Relaxed crystal structures

CoIn3 (P42/mnm), relaxed in r2SCAN+rVV10:
{"group": "P4_2/mnm", "cell": {"a": 6.778, "c": 7.026}, "sites": [["Co", "4f", 0.1519, 0.1519, 0], ["In", "4c", 0, 0.5, 0], ["In", "8j", 0.3458, 0.3458, 0.2573]]}

Hf2TcIn (P4/mmm), relaxed in r2SCAN+rVV10:
{"group": "P4/mmm", "cell": {"a": 3.324, "c": 6.93}, "sites": [["Hf", "2g", 0, 0, 0.2205], ["Tc", "1c", 0.5, 0.5, 0], ["In", "1d", 0.5, 0.5, 0.5]]}

Hf2TcIn (Fm-3m), relaxed in r2SCAN+rVV10:
{"group": "Fm-3m", "cell": {"a": 6.727}, "sites": [["Hf", "8c", 0.25, 0.25, 0.25], ["Tc", "4a", 0, 0, 0], ["In", "4b", 0.5, 0.5, 0.5]]}

CaNiIn2 (Cmcm), relaxed in r2SCAN+rVV10:
{"group": "Cmcm", "cell": {"a": 4.297, "b": 10.388, "c": 7.515}, "sites": [["Ca", "4c", 0, 0.0604, 0.25], ["Ni", "4c", 0, 0.7819, 0.25], ["In", "8f", 0, 0.3492, 0.0527]]}

CaNiIn2 (Cmcm), relaxed in PBEsol:
{"group": "Cmcm", "cell": {"a": 4.279, "b": 10.32, "c": 7.508}, "sites": [["Ca", "4c", 0, 0.0609, 0.25], ["Ni", "4c", 0, 0.7815, 0.25], ["In", "8f", 0, 0.3501, 0.0526]]}

Ta3In (P4/mmm), relaxed in r2SCAN+rVV10:
{"group": "P4/mmm", "cell": {"a": 3.421, "c": 6.326}, "sites": [["Ta", "1a", 0, 0, 0], ["Ta", "2h", 0.5, 0.5, 0.2317], ["In", "1b", 0, 0, 0.5]]}

Ta3In (Pm-3n), relaxed in r2SCAN+rVV10:
{"group": "Pm-3n", "cell": {"a": 5.281}, "sites": [["In", "2a", 0, 0, 0], ["Ta", "6c", 0.25, 0, 0.5]]}

Ta3In (P4/nmm), relaxed in r2SCAN+rVV10:
{"group": "P4/nmm", "origin": 2, "cell": {"a": 3.369, "c": 13.421}, "sites": [["Ta", "2c", 0.25, 0.25, 0.0633], ["Ta", "2c", 0.25, 0.25, 0.8185], ["Ta", "2c", 0.25, 0.25, 0.2895], ["In", "2c", 0.25, 0.25, 0.5776]]}
